Relaxed surfaces of Ga2Co3Mn3 (R3m)

Miller indices refer to the conventional cell with roughly a = 4.1 Å, c = 20.0 Å. A slab's termination, or an adsorbate's site, needn't be the most stable one. Unless it was free, the lattice is the bulk crystal's, which may come from another functional.

A (10-11) slab (18 Co, 12 Ga and 18 Mn atoms, net moment 39.9 μB), relaxed in r2SCAN with the first 18 atoms held:
48
Lattice="4.0918 0 0 0 13.6054 0 0 0 24.7493" pbc="T T F"
Mn 2.046 4.329 10.63
Mn 0 11.132 10.63
Mn 2.046 1.792 11.077
Mn 0 8.594 11.077
Co 0 6.148 11.508
Co 2.046 12.95 11.508
Ga 0 3.59 11.959
Ga 2.046 10.393 11.959
Co 0 1.216 12.378
Co 2.046 8.019 12.378
Mn 2.046 5.645 12.797
Mn 0 12.448 12.797
Co 2.046 3.143 13.238
Co 0 9.945 13.238
Ga 2.046 0.716 13.666
Ga 0 7.518 13.666
Mn 0 4.944 14.12
Mn 2.046 11.747 14.12
Mn 0 6.076 6.766
Mn 2.046 8.045 7.643
Mn 0 1.331 7.675
Co 0 12.417 8.039
Co 2.046 5.632 8.097
Ga 2.046 3.087 8.373
Ga 0 9.845 8.393
Co 2.046 0.653 8.854
Co 0 7.43 8.873
Mn 0 4.971 9.265
Mn 2.046 11.843 9.267
Co 2.046 9.352 9.741
Co 0 2.54 9.785
Ga 0 0.109 10.187
Ga 2.046 6.91 10.217
Mn 0 2.41 14.51
Mn 2.046 9.222 14.498
Co 2.046 6.746 15.003
Co 0 13.539 14.965
Ga 0 11.132 15.543
Ga 2.046 4.329 15.586
Co 0 8.686 15.838
Co 2.046 1.926 15.906
Mn 0 6.229 16.375
Mn 2.046 13.043 16.403
Co 0 3.558 16.631
Co 2.046 10.41 16.656
Ga 0 1.187 16.961
Ga 2.046 8.072 16.994
Mn 0 9.911 18.021

A (10-14) slab (12 Co, 8 Ga and 12 Mn atoms, net moment 29 μB), relaxed in r2SCAN with the first 16 atoms held:
32
Lattice="4.0918 0 0 0 8.1979 0 0 0 24.4949" pbc="T T F"
Mn 0 0.06 10.047
Ga 2.046 2.126 10.036
Mn 0 4.04 10.131
Ga 2.046 6.043 10.164
Co 0 6.182 11.511
Mn 2.046 8.187 11.542
Co 0 2.009 11.563
Co 2.046 4.073 11.553
Mn 2.046 2.103 12.943
Ga 0 4.168 12.932
Mn 2.046 6.082 13.027
Ga 0 8.085 13.06
Co 2.046 0.026 14.407
Mn 0 2.032 14.438
Co 0 6.115 14.449
Co 2.046 4.052 14.459
Mn 2.046 6.156 7.047
Mn 2.046 2.024 7.212
Ga 0 0.08 7.273
Ga 0 4.001 7.265
Co 0 2.044 8.619
Co 2.046 4.15 8.565
Mn 0 6.136 8.627
Co 2.046 8.126 8.614
Ga 2.046 6.16 15.774
Mn 0 4.185 15.929
Mn 0 8.16 15.891
Ga 2.046 1.936 16.055
Co 0 2.059 17.352
Co 0 6.33 17.384
Co 2.046 7.904 17.403
Mn 2.046 4.201 17.624

A (01-15) slab (12 Co, 8 Ga and 12 Mn atoms, net moment 28.7 μB), relaxed in r2SCAN with the first 12 atoms held:
32
Lattice="4.0918 0 0 2.0459 8.931 0 0 0 24.6348" pbc="T T F"
Co 2.046 8.07 10.498
Mn 4.092 6.573 10.753
Co 2.046 5.197 11.114
Ga 4.092 3.878 11.527
Co 2.046 2.366 11.768
Mn 4.092 1.045 12.178
Mn 4.092 8.505 12.456
Ga 2.046 7.005 12.709
Co 4.092 5.727 13.156
Mn 2.046 4.229 13.411
Co 4.092 2.854 13.773
Ga 2.046 1.535 14.185
Mn 2.046 4.275 7.166
Ga 4.092 2.687 7.274
Co 2.046 1.509 7.829
Mn 2.046 8.922 8.093
Co 4.092 7.452 8.449
Ga 2.046 6.217 8.92
Co 4.092 4.755 8.969
Mn 2.046 3.397 9.529
Mn 4.092 1.924 9.786
Ga 2.046 0.4 10.023
Co 4.092 0.018 14.404
Mn 4.092 7.649 14.796
Mn 2.046 6.145 15.111
Ga 4.092 4.613 15.513
Co 2.046 3.329 15.806
Mn 4.092 1.859 16.049
Co 2.046 0.473 16.464
Ga 2.046 8.13 16.83
Co 4.092 6.685 16.973
Mn 2.046 5.281 17.474

A (11-23) slab (36 Co, 24 Ga and 36 Mn atoms, net moment 83 μB), relaxed in r2SCAN with the first 34 atoms held:
96
Lattice="7.1037 0 0 2.3569 13.9771 0 0 0 26.0201" pbc="T T F"
Mn 2.378 4.391 11.053
Mn 3.556 11.379 11.053
Mn 3.638 6.574 11.322
Mn 4.816 13.562 11.322
Co 3.53 1.8 11.532
Co 4.709 8.789 11.532
Ga 4.843 3.975 11.817
Ga 6.021 10.963 11.817
Co 5.911 6.19 12.026
Co 7.09 13.179 12.026
Mn 5.873 1.405 12.258
Mn 7.052 8.394 12.258
Co 7.167 3.583 12.537
Co 8.346 10.571 12.537
Ga 1.081 5.807 12.73
Ga 2.26 12.796 12.73
Mn 1.199 0.996 13.01
Mn 2.378 7.984 13.01
Mn 2.46 3.179 13.279
Mn 3.638 10.167 13.279
Co 3.53 5.394 13.489
Co 4.709 12.383 13.489
Ga 3.664 0.58 13.773
Ga 4.843 7.568 13.773
Co 4.733 2.796 13.983
Co 5.911 9.784 13.983
Mn 5.873 4.999 14.214
Mn 7.052 11.988 14.214
Co 5.989 0.188 14.493
Co 7.167 7.177 14.493
Ga 7.006 2.412 14.687
Ga 8.185 9.401 14.687
Mn 1.199 4.589 14.967
Mn 2.378 11.578 14.967
Mn 4.307 10.498 7.063
Mn 4.786 6.168 7.385
Mn 5.918 13.078 7.387
Co 4.665 1.435 7.633
Co 5.824 8.495 7.654
Ga 7.077 10.674 7.914
Ga 5.915 3.709 7.96
Co 7.103 5.896 8.115
Co 8.239 12.834 8.141
Mn 7.003 1.136 8.372
Mn 8.199 8.173 8.369
Co 1.182 3.399 8.597
Co 2.335 10.421 8.617
Ga 2.356 5.575 8.711
Ga 3.509 12.561 8.698
Mn 2.385 0.83 8.928
Mn 3.575 7.868 8.909
Mn 3.62 2.98 9.335
Mn 4.817 9.991 9.41
Co 4.687 5.171 9.585
Co 5.89 12.165 9.623
Ga 4.822 0.345 9.881
Ga 6.007 7.335 9.884
Co 5.906 2.562 10.083
Co 7.091 9.561 10.088
Mn 7.057 4.784 10.306
Mn 8.233 11.774 10.322
Co 2.424 13.931 10.55
Co 1.244 6.956 10.552
Ga 1.103 2.186 10.752
Ga 2.285 9.18 10.752
Mn 2.48 6.783 15.241
Mn 3.638 13.768 15.258
Co 2.323 2.029 15.474
Co 3.506 9.027 15.466
Ga 3.648 4.186 15.736
Ga 4.82 11.176 15.748
Co 4.789 6.392 15.924
Co 5.932 13.379 15.919
Mn 4.704 1.628 16.15
Mn 5.883 8.627 16.149
Co 5.992 3.806 16.415
Co 7.16 10.788 16.395
Ga 8.193 12.984 16.627
Ga 7.043 5.958 16.776
Mn 8.302 8.167 17.044
Mn 7.143 1.172 17.05
Mn 1.242 3.431 17.311
Mn 2.426 10.408 17.302
Co 2.387 5.68 17.411
Co 3.542 12.651 17.468
Ga 3.707 7.792 17.626
Ga 2.549 0.787 17.65
Co 3.607 2.995 17.919
Co 4.791 9.989 17.944
Mn 4.768 5.234 18.089
Mn 5.968 12.221 18.096
Co 4.894 0.499 18.348
Co 6.016 7.62 18.333
Ga 5.86 2.776 18.582
Ga 7.112 9.862 18.623
Mn 8.631 12.227 19.094

A (10-17) slab (30 Co, 20 Ga and 30 Mn atoms, net moment 68 μB), relaxed in r2SCAN with the first 30 atoms held:
80
Lattice="8.1836 0 0 -2.0459 10.6418 0 0 0 25.4341" pbc="T T F"
Ga 0 7.953 10.671
Ga 4.092 7.953 10.671
Co 0 1.616 10.987
Co 4.092 1.616 10.987
Mn 2.046 5.968 11.244
Mn 6.138 5.968 11.244
Co 0 10.239 11.602
Co 4.092 10.239 11.602
Ga 0 3.868 11.959
Ga 4.092 3.868 11.959
Co 2.046 8.257 12.172
Co 6.138 8.257 12.172
Mn 2.046 1.932 12.473
Mn 6.138 1.932 12.473
Mn 0 6.307 12.702
Mn 4.092 6.307 12.702
Ga 0 0.064 12.902
Ga 4.092 0.064 12.902
Co 2.046 4.369 13.218
Co 6.138 4.369 13.218
Mn 0 8.722 13.475
Mn 4.092 8.722 13.475
Co 0 2.351 13.832
Co 4.092 2.351 13.832
Ga 2.046 6.622 14.19
Ga 6.138 6.622 14.19
Co 2.046 0.368 14.403
Co 6.138 0.368 14.403
Mn 0 4.685 14.704
Mn 4.092 4.685 14.704
Co 0.001 4.282 7.224
Ga 2.041 8.912 7.535
Ga 6.144 8.87 7.519
Co 1.921 2.715 7.765
Co 6.263 2.714 7.766
Mn 0.001 0.765 8.005
Mn 4.09 0.866 7.973
Mn 0.005 7.042 7.992
Mn 4.087 7.072 8.009
Ga 2.062 5.184 8.401
Ga 6.123 5.181 8.4
Co 0 9.501 8.658
Co 4.092 9.51 8.652
Mn 4.091 3.366 8.819
Mn 0 3.154 9.186
Co 2.044 7.447 9.362
Co 6.139 7.44 9.363
Ga 2.042 1.071 9.695
Ga 6.142 1.073 9.697
Co 0 5.497 9.927
Co 4.092 5.519 9.94
Mn 2.046 9.822 10.207
Mn 6.138 9.823 10.2
Mn 2.079 3.541 10.471
Mn 6.105 3.543 10.471
Mn 1.955 9.066 14.947
Mn 6.23 9.059 14.945
Ga 2.05 2.802 15.161
Ga 6.135 2.813 15.154
Co 0 7.135 15.471
Co 4.092 7.116 15.482
Mn -0.004 0.834 15.744
Mn 4.093 0.858 15.751
Co 2.061 5.118 16.036
Co 6.124 5.126 16.036
Ga 4.094 9.457 16.248
Co -0.007 3.121 16.712
Co 4.103 3.192 16.703
Ga 0 9.322 16.661
Mn 2.039 7.383 16.998
Mn 6.146 7.385 17.001
Ga 0.004 5.479 17.284
Mn 2.051 1.206 17.412
Mn 6.129 1.262 17.414
Ga 4.089 5.597 17.453
Co 2.203 9.862 17.675
Co 5.982 9.862 17.679
Mn 2.069 3.806 18.011
Mn 6.118 3.847 18.025
Co 4.091 8.153 18.204

A (10-10) slab (27 Co, 18 Ga and 27 Mn atoms, net moment 62.9 μB), relaxed in r2SCAN with the first 24 atoms held:
72
Lattice="4.0918 0 0 0 20.0981 0 0 0 23.7296" pbc="T T F"
Ga 2.046 0.102 10.684
Co 2.046 2.566 10.684
Mn 2.046 5.107 10.684
Co 2.046 7.518 10.684
Ga 2.046 9.928 10.684
Co 2.046 12.525 10.684
Mn 2.046 15.01 10.684
Mn 2.046 17.586 10.684
Mn 0 1.611 11.865
Mn 0 4.187 11.865
Ga 0 6.801 11.865
Co 0 9.266 11.865
Mn 0 11.807 11.865
Co 0 14.217 11.865
Ga 0 16.628 11.865
Co 0 19.225 11.865
Co 2.046 0.818 13.046
Ga 2.046 3.229 13.046
Co 2.046 5.826 13.046
Mn 2.046 8.31 13.046
Mn 2.046 10.887 13.046
Ga 2.046 13.501 13.046
Co 2.046 15.965 13.046
Mn 2.046 18.506 13.046
Mn 0 5.345 7.022
Co 0 2.701 7.148
Ga 0 10.154 7.083
Mn 0 17.784 7.108
Ga 0 0.24 7.227
Co 0 12.605 7.216
Mn 0 15.08 7.234
Co 0 7.769 7.288
Mn 2.046 4.178 8.139
Ga 2.046 16.615 8.244
Co 2.046 19.216 8.181
Mn 2.046 1.63 8.349
Ga 2.046 6.796 8.283
Co 2.046 9.221 8.265
Mn 2.046 11.753 8.274
Co 2.046 14.179 8.291
Co 0 0.867 9.538
Ga 0 3.295 9.515
Co 0 5.858 9.47
Mn 0 10.905 9.531
Ga 0 13.514 9.538
Co 0 16 9.517
Mn 0 18.552 9.503
Mn 0 8.353 9.558
Ga 0 0.076 14.198
Co 0 2.551 14.227
Mn 0 5.082 14.185
Co 0 7.492 14.21
Ga 0 9.904 14.224
Co 0 12.487 14.196
Mn 0 14.994 14.174
Mn 0 17.554 14.224
Mn 2.046 1.595 15.431
Ga 2.046 6.768 15.441
Co 2.046 19.238 15.444
Mn 2.046 4.183 15.493
Co 2.046 9.245 15.488
Mn 2.046 11.859 15.514
Co 2.046 14.333 15.462
Ga 2.046 16.75 15.61
Ga 0 13.37 16.434
Co 0 15.755 16.433
Co 0 0.685 16.544
Co 0 5.591 16.504
Mn 0 8.155 16.526
Ga 0 3.057 16.634
Mn 0 18.321 16.601
Mn 0 10.702 16.71

A (1 0 -1 10) slab (18 Co, 12 Ga and 18 Mn atoms, net moment 41.4 μB), relaxed in r2SCAN with the first 18 atoms held:
48
Lattice="4.0918 0 0 0 13.5796 0 0 0 24.5757" pbc="T T F"
Ga 2.046 4.383 10.443
Ga 0 11.063 10.636
Mn 0 0.011 10.968
Co 2.046 6.791 10.985
Mn 0 2.52 11.334
Mn 2.046 9.237 11.461
Co 2.046 11.763 11.796
Co 0 4.929 11.874
Ga 0 7.465 12.191
Ga 2.046 0.566 12.385
Mn 2.046 3.093 12.716
Co 0 9.874 12.733
Mn 2.046 5.602 13.082
Mn 0 12.319 13.209
Co 0 1.266 13.544
Co 2.046 8.011 13.622
Ga 2.046 10.547 13.939
Ga 0 3.648 14.133
Ga 0 4.687 7.17
Mn 0 7.194 7.429
Co 2.046 0.284 7.614
Mn 0 9.873 7.778
Mn 2.046 3.02 7.934
Co 2.046 5.57 8.196
Co 0 12.424 8.381
Ga 0 1.286 8.653
Ga 2.046 7.991 8.834
Mn 2.046 10.605 9.086
Co 0 3.654 9.252
Mn 0 6.128 9.707
Mn 2.046 13.012 9.687
Co 0 8.68 10.016
Co 2.046 1.855 10.112
Mn 0 6.192 14.483
Co 2.046 12.975 14.476
Mn 0 8.71 14.815
Mn 2.046 1.836 14.887
Co 2.046 4.401 15.294
Co 0 11.093 15.401
Ga 0 13.571 15.779
Ga 2.046 6.736 15.992
Co 0 2.399 16.258
Mn 2.046 9.317 16.348
Mn 2.046 11.876 16.594
Mn 0 4.882 16.736
Co 2.046 0.779 16.973
Co 0 7.626 16.977
Ga 2.046 3.144 17.31

A (12-38) slab (27 Co, 18 Ga and 27 Mn atoms, net moment 62.4 μB), relaxed in r2SCAN with the first 24 atoms held:
72
Lattice="8.1979 0 0 -4.0847 10.0257 0 0 0 23.8397" pbc="T T F"
Co 2.038 0.83 10.726
Ga 6.071 3.309 10.686
Co 2.059 5.849 10.733
Mn -2.024 5.855 10.743
Mn 2.026 8.34 10.712
Co 6.211 0.86 10.768
Ga 2.154 3.383 10.79
Mn -1.953 8.389 10.781
Mn 4.068 1.657 11.894
Co -0.004 4.173 11.907
Co 4.168 4.203 11.95
Ga 4.029 6.651 11.868
Co 0.017 9.192 11.915
Mn 4.131 9.198 11.924
Mn 0.089 1.706 11.963
Ga 0.112 6.725 11.972
Ga 1.987 9.994 13.049
Co 2.059 2.509 13.097
Mn 6.174 2.515 13.106
Mn -1.953 5.049 13.145
Mn 2.026 5 13.076
Co -2.047 7.516 13.089
Co 2.126 7.546 13.132
Ga 2.154 0.043 13.154
Ga 0.011 3.113 7.072
Co 4.13 0.741 7.218
Mn 0.062 5.612 7.204
Mn 3.946 8.225 7.209
Mn 0.197 8.263 7.234
Co 0.017 0.745 7.274
Ga 4.164 3.242 7.336
Co 4.001 5.646 7.307
Ga -2.117 6.651 8.204
Mn -2.011 9.224 8.196
Co 2.068 4.218 8.271
Co 6.222 4.194 8.309
Mn 6.136 1.638 8.379
Mn 2.111 1.729 8.363
Ga 2.106 6.729 8.442
Co 2.057 9.208 8.373
Co -0.027 7.484 9.539
Ga 4.06 9.955 9.533
Ga 4.175 0.01 9.629
Mn 0.029 2.5 9.579
Co 4.1 2.477 9.587
Mn 0.095 5.009 9.606
Mn 4.083 4.972 9.566
Co 4.173 7.501 9.575
Co -0.032 0.874 14.244
Ga 4.026 3.322 14.219
Mn -0.013 8.361 14.222
Mn 4.206 8.439 14.249
Co 4.185 0.867 14.302
Ga 0.093 3.422 14.321
Co 0.036 5.889 14.262
Mn 4.099 5.882 14.284
Mn 2.057 1.653 15.416
Co 2.115 4.182 15.548
Co 6.11 4.176 15.504
Ga -1.971 6.68 15.526
Co -2.024 9.114 15.513
Mn 6.219 1.696 15.645
Ga 1.99 6.608 15.616
Mn 2.079 9.163 15.567
Co -0.006 7.734 16.525
Co 4.116 7.76 16.488
Ga 3.976 0.118 16.588
Ga 0.158 0.175 16.571
Co 0.115 2.618 16.625
Mn -0.031 5.108 16.56
Mn 4.054 2.726 16.735
Mn 4.157 5.267 16.707
